Relaxed surfaces of Fe8Ir (I4/mmm)

Miller indices refer to the conventional cell with roughly a = 8.7 Å, c = 2.9 Å. A slab's termination, or an adsorbate's site, needn't be the most stable one. Unless it was free, the lattice is the bulk crystal's, which may come from another functional.

A (301) slab (40 Fe and 5 Ir atoms, net moment 116.8 μB), relaxed in r2SCAN:
45
Lattice="7.5343 0 0 2.501 7.107 0 0 0 22.5593" pbc="T T F"
Ir 3.317 2.349 7.25
Fe 5.821 2.394 7.204
Fe 8.308 2.386 7.153
Fe 4.19 4.696 7.204
Fe 6.695 4.742 7.239
Fe 9.198 4.741 7.235
Fe 5.008 7.045 7.153
Fe 7.525 7.103 7.235
Fe 10.015 7.093 7.226
Ir 1.645 1.165 9.222
Fe 6.64 1.197 9.204
Fe 7.513 3.557 9.231
Fe 3.334 5.866 9.204
Fe 5.849 5.906 9.231
Fe 8.347 5.911 9.232
Fe 4.197 1.166 9.264
Fe 2.493 3.572 9.264
Fe 5.024 3.558 9.251
Ir 0 0 11.28
Fe 4.99 0.014 11.265
Fe 3.351 2.373 11.294
Fe 5.844 2.387 11.28
Fe 8.365 2.405 11.294
Fe 1.67 4.702 11.265
Fe 4.191 4.72 11.28
Fe 6.685 4.734 11.265
Fe 5.045 7.093 11.294
Fe 1.689 1.196 13.328
Fe 4.186 1.201 13.328
Fe 2.523 3.55 13.328
Fe 5.011 3.549 13.308
Fe 7.543 3.535 13.295
Fe 5.838 5.941 13.295
Ir 8.39 5.942 13.338
Fe 6.701 1.241 13.355
Fe 3.395 5.91 13.355
Fe 0.021 0.015 15.333
Fe 2.51 0.005 15.324
Fe 0.838 2.366 15.324
Fe 3.34 2.365 15.32
Ir 6.718 4.758 15.309
Fe 5.027 0.062 15.406
Fe 5.845 2.411 15.356
Fe 1.727 4.721 15.406
Fe 4.215 4.713 15.356

A (110) slab (16 Fe and 2 Ir atoms, net moment 46.2 μB), relaxed in r2SCAN with the first 6 atoms held:
18
Lattice="2.8939 0 0 1.4469 6.1581 0 0 0 24.57" pbc="T T F"
Ir 0 0 11.252
Fe 1.447 2.094 11.252
Fe 2.894 4.064 11.252
Fe 1.447 0 13.346
Fe 2.894 2.066 13.318
Fe 1.447 4.092 13.318
Fe 0 0 7.177
Fe 1.447 2.056 7.246
Fe 2.894 4.102 7.246
Fe 1.447 0 9.134
Fe 2.894 2.062 9.204
Fe 1.447 4.096 9.204
Fe 0 0 15.331
Fe 1.447 2.07 15.357
Fe 2.894 4.088 15.357
Ir 1.447 0 17.358
Fe 2.894 2.076 17.41
Fe 1.447 4.082 17.41

A (101) slab (32 Fe and 4 Ir atoms, net moment 94.9 μB), relaxed in r2SCAN:
36
Lattice="6.3258 0 0 0.331 6.3171 0 0 0 24.4016" pbc="T T F"
Fe 2.374 0.225 7.268
Fe 0.349 2.359 7.268
Fe 4.754 4.511 7.283
Fe 4.311 2.118 8.033
Fe 2.341 4.194 8.033
Ir 0.018 0.017 8.072
Fe 2.025 1.922 8.991
Fe 6.336 3.959 8.998
Fe 4.285 6.12 8.998
Fe 5.989 1.713 9.914
Fe 3.986 3.783 9.904
Fe 2.024 5.891 9.914
Fe 3.656 1.498 10.836
Fe 1.687 3.573 10.836
Ir 5.99 5.684 10.85
Fe 1.346 1.277 11.74
Fe 5.665 3.328 11.73
Fe 3.62 5.483 11.73
Fe 5.331 1.104 12.672
Fe 3.325 3.155 12.662
Fe 1.382 5.266 12.672
Fe 2.984 0.86 13.566
Fe 1.015 2.935 13.566
Ir 5.338 5.065 13.551
Fe 0.685 0.65 14.497
Fe 5.008 2.72 14.487
Fe 2.978 4.859 14.487
Fe 4.661 0.473 15.404
Fe 2.646 2.511 15.41
Fe 0.717 4.63 15.404
Ir 4.653 4.415 16.33
Fe 2.33 0.238 16.369
Fe 0.36 2.315 16.369
Fe 4.322 2.073 17.133
Fe 2.297 4.207 17.133
Fe 6.574 6.239 17.118

A (310) slab (32 Fe and 4 Ir atoms, net moment 94.4 μB), relaxed in r2SCAN:
36
Lattice="2.8939 0 0 1.4469 13.7699 0 0 0 24.455" pbc="T T F"
Fe 1.447 3.731 7.273
Fe 2.894 8.378 7.323
Fe 1.447 12.972 7.298
Fe 2.894 1.869 8.085
Fe 1.447 6.448 8.059
Ir 2.894 11.033 8.073
Fe 1.447 0.053 9.028
Fe 2.894 4.587 8.961
Fe 1.447 9.174 9.067
Fe 1.447 2.749 9.925
Fe 2.894 7.382 9.928
Fe 1.447 11.945 9.924
Fe 2.894 0.938 10.85
Ir 1.447 5.514 10.862
Fe 2.894 10.105 10.888
Fe 2.894 12.835 11.717
Fe 2.894 3.638 11.783
Fe 1.447 8.275 11.769
Fe 1.447 1.869 12.672
Fe 2.894 6.443 12.738
Fe 1.447 11.003 12.686
Fe 1.447 4.57 13.605
Fe 2.894 9.173 13.567
Ir 1.447 13.764 13.593
Fe 2.894 2.759 14.53
Fe 1.447 7.333 14.531
Fe 2.894 11.896 14.527
Fe 2.894 5.455 15.427
Fe 1.447 10.104 15.388
Fe 1.447 0.921 15.494
Fe 1.447 3.639 16.37
Ir 2.894 8.245 16.382
Fe 1.447 12.83 16.396
Fe 2.894 10.9 17.132
Fe 2.894 1.777 17.182
Fe 1.447 6.305 17.157

A (411) slab (56 Fe and 7 Ir atoms, net moment 163.5 μB), relaxed in r2SCAN with the first 21 atoms held:
63
Lattice="7.5343 0 0 3.366 8.5375 0 0 0 25.7074" pbc="T T F"
Fe 3.366 5.606 11.108
Fe 5.888 5.591 11.133
Fe 8.378 5.581 11.122
Fe 1.654 3.26 11.689
Ir 4.2 3.277 11.706
Fe 6.745 3.293 11.723
Fe 5.033 0.947 12.303
Fe 2.511 0.962 12.278
Fe 7.556 0.972 12.29
Fe 4.221 7.23 12.84
Fe 6.71 7.219 12.828
Fe 9.233 7.244 12.815
Ir 2.532 4.915 13.412
Fe 5.078 4.931 13.429
Fe 7.521 4.898 13.395
Fe 3.366 2.585 14.009
Fe 5.888 2.611 13.996
Fe 8.378 2.6 13.984
Fe 1.677 0.32 14.534
Fe 4.2 0.345 14.521
Fe 6.722 0.33 14.546
Fe 3.194 4.547 7.301
Fe 8.214 4.595 7.299
Fe 5.719 4.692 7.271
Fe 6.675 2.394 7.692
Fe 1.658 2.334 7.784
Fe 4.153 2.325 7.782
Fe 8.329 8.496 8.236
Ir 7.497 0.043 8.33
Fe 5.842 8.499 8.273
Fe 9.28 6.247 8.837
Fe 4.248 6.283 8.804
Fe 6.775 6.263 8.866
Fe 5.006 3.996 9.408
Fe 2.491 3.953 9.459
Fe 7.522 3.957 9.457
Fe 0.853 1.649 10.017
Fe 3.298 1.602 9.975
Ir 5.836 1.647 9.981
Fe 5.065 7.861 10.573
Fe 7.558 7.864 10.559
Fe 10.068 7.851 10.587
Fe 5.851 6.539 15.105
Fe 3.403 6.578 15.149
Ir 8.395 6.559 15.133
Fe 1.698 4.226 15.713
Fe 4.221 4.25 15.691
Fe 6.715 4.244 15.691
Fe 7.56 1.943 16.229
Fe 2.557 1.975 16.196
Fe 5.074 1.952 16.238
Fe 4.174 8.169 16.854
Ir 6.721 8.157 16.871
Fe 9.25 8.201 16.877
Fe 2.561 5.88 17.391
Fe 5.065 5.872 17.359
Fe 7.578 5.858 17.438
Fe 5.897 3.539 17.91
Fe 3.409 3.592 17.896
Fe 8.403 3.574 17.91
Ir 1.82 1.349 18.401
Fe 4.384 1.307 18.468
Fe 6.874 1.286 18.458

A (321) slab (48 Fe and 6 Ir atoms, net moment 141.4 μB), relaxed in r2SCAN:
54
Lattice="6.3258 0 0 -1.6549 9.3555 0 0 0 24.8904" pbc="T T F"
Fe 0.01 5.509 7.292
Fe 2.675 2.217 7.358
Fe 3.682 8.511 7.412
Fe 3.919 6.057 7.845
Ir 0.328 3.003 7.854
Fe 1.267 9.114 7.864
Fe 0.718 0.629 8.447
Fe 4.33 3.708 8.453
Fe 1.723 6.837 8.522
Fe 4.653 1.264 8.896
Fe -0.667 7.572 8.897
Fe 2.041 4.398 8.986
Fe 2.37 1.981 9.683
Ir -0.331 5.149 9.681
Fe 3.335 8.246 9.693
Fe 0.003 2.684 10.287
Fe 3.621 5.805 10.295
Fe 1.011 8.937 10.284
Fe 0.338 0.318 10.869
Fe 3.996 3.4 10.913
Fe 1.371 6.534 10.949
Fe 4.322 1.004 11.484
Fe 1.674 4.11 11.534
Ir -0.999 7.235 11.513
Fe 2.016 1.717 12.126
Fe 2.963 7.935 12.145
Fe -0.664 4.8 12.186
Fe -0.329 2.435 12.705
Fe 0.715 8.655 12.746
Fe 3.317 5.518 12.764
Ir 0.006 0 13.377
Fe 3.659 3.125 13.356
Fe 1.011 6.23 13.407
Fe 3.962 0.701 13.942
Fe 1.336 3.835 13.978
Fe 4.995 6.917 14.021
Fe 1.712 1.43 14.595
Fe 5.33 4.55 14.604
Fe 2.667 7.653 14.607
Ir 5.664 2.086 15.21
Fe 2.963 5.254 15.208
Fe 0.343 8.344 15.197
Fe 3.292 2.837 15.904
Fe 0.68 5.971 15.995
Fe 4.346 9.018 15.993
Fe 3.61 0.398 16.368
Fe 1.003 3.527 16.437
Fe 4.615 6.605 16.444
Fe 1.414 1.178 17.046
Ir 5.005 4.232 17.036
Fe 2.411 7.476 17.027
Fe 2.658 5.017 17.533
Fe -0.004 8.079 17.478
Fe 5.323 1.726 17.598

A (211) slab (40 Fe and 5 Ir atoms, net moment 117.2 μB), relaxed in r2SCAN:
45
Lattice="6.3258 0 0 -0.9929 7.4685 0 0 0 25.1702" pbc="T T F"
Fe 1.347 6.694 7.244
Fe 2.07 1.752 7.31
Fe 1.701 4.239 7.31
Fe -0.315 2.463 7.878
Fe -0.649 4.925 7.918
Ir -0.942 7.409 8.004
Fe 3.97 0.55 8.648
Fe 3.674 3.081 8.692
Fe 3.34 5.553 8.674
Fe 1.713 1.024 9.533
Fe 1.347 3.513 9.507
Fe 1.037 5.985 9.509
Fe 5.333 4.124 10.225
Ir 5.646 1.606 10.252
Fe 5.001 6.542 10.293
Fe 3.294 2.123 11.036
Fe 2.998 4.63 11.025
Fe 2.665 7.096 11.037
Fe 1.344 0.149 11.842
Fe 1.04 2.65 11.836
Fe 0.685 5.148 11.817
Fe 5.332 0.666 12.602
Ir 5.002 3.188 12.585
Fe 4.671 5.71 12.568
Fe 2.638 3.726 13.335
Fe 2.334 6.227 13.328
Fe 2.993 1.228 13.353
Fe 0.68 1.746 14.145
Fe 0.384 4.253 14.135
Fe 0.02 6.748 14.133
Fe 4.671 2.252 14.945
Ir 4.358 4.77 14.919
Fe 4.01 7.303 14.878
Fe 1.965 5.351 15.638
Fe 2.641 0.391 15.661
Fe 2.331 2.863 15.664
Fe 0.338 0.823 16.496
Fe 0.004 3.295 16.478
Fe -0.292 5.826 16.522
Ir 3.627 6.435 17.166
Fe 4.327 1.451 17.252
Fe 3.993 3.913 17.292
Fe 1.977 2.137 17.86
Fe 1.608 4.624 17.86
Fe 1.338 7.15 17.927

A (411) slab (56 Fe and 7 Ir atoms, net moment 163.7 μB), relaxed in r2SCAN:
63
Lattice="7.5343 0 0 3.366 8.5375 0 0 0 25.7513" pbc="T T F"
Fe 7.396 5.967 7.224
Fe 4.88 5.888 7.312
Fe 2.38 5.963 7.324
Fe 5.789 3.6 7.757
Fe 3.305 3.652 7.782
Ir 8.335 3.666 7.816
Fe 1.65 1.346 8.284
Fe 4.159 1.331 8.333
Fe 6.67 1.303 8.314
Fe 5.902 7.634 8.823
Fe 3.395 7.583 8.88
Fe 8.427 7.592 8.875
Fe 4.114 5.24 9.482
Ir 6.654 5.281 9.48
Fe 9.203 5.292 9.516
Fe 2.511 2.947 10.038
Fe 5.003 2.941 10.032
Fe 7.515 2.937 10.053
Fe 0.837 0.696 10.549
Fe 3.354 0.672 10.581
Fe 5.849 0.666 10.578
Ir 5.031 6.909 11.17
Fe 7.567 6.921 11.194
Fe 10.016 6.89 11.171
Fe 3.332 4.58 11.753
Fe 5.851 4.567 11.78
Fe 8.372 4.593 11.764
Fe 1.685 2.311 12.299
Fe 4.175 2.298 12.292
Fe 6.698 2.326 12.28
Ir 0 0 12.876
Fe 2.545 0.018 12.891
Fe 8.355 8.52 12.861
Fe 4.202 6.211 13.471
Fe 6.725 6.24 13.46
Fe 9.215 6.227 13.453
Fe 2.528 3.944 13.987
Fe 5.049 3.971 13.972
Fe 7.568 3.957 13.998
Fe 0.884 1.647 14.581
Fe 3.333 1.617 14.557
Ir 5.869 1.628 14.581
Fe 10.063 7.841 15.203
Fe 5.052 7.871 15.174
Fe 7.546 7.865 15.17
Fe 3.385 5.601 15.699
Fe 5.897 5.597 15.72
Fe 8.389 5.591 15.713
Fe 1.697 3.245 16.235
Ir 4.246 3.257 16.272
Fe 6.786 3.298 16.269
Fe 2.474 0.946 16.877
Fe 4.998 0.903 16.928
Fe 7.505 0.954 16.871
Fe 4.23 7.235 17.437
Fe 6.741 7.207 17.418
Fe 9.25 7.192 17.467
Ir 2.566 4.871 17.935
Fe 5.111 4.937 17.995
Fe 7.596 4.885 17.969
Fe 6.02 2.649 18.44
Fe 8.52 2.575 18.428
Fe 3.504 2.57 18.528
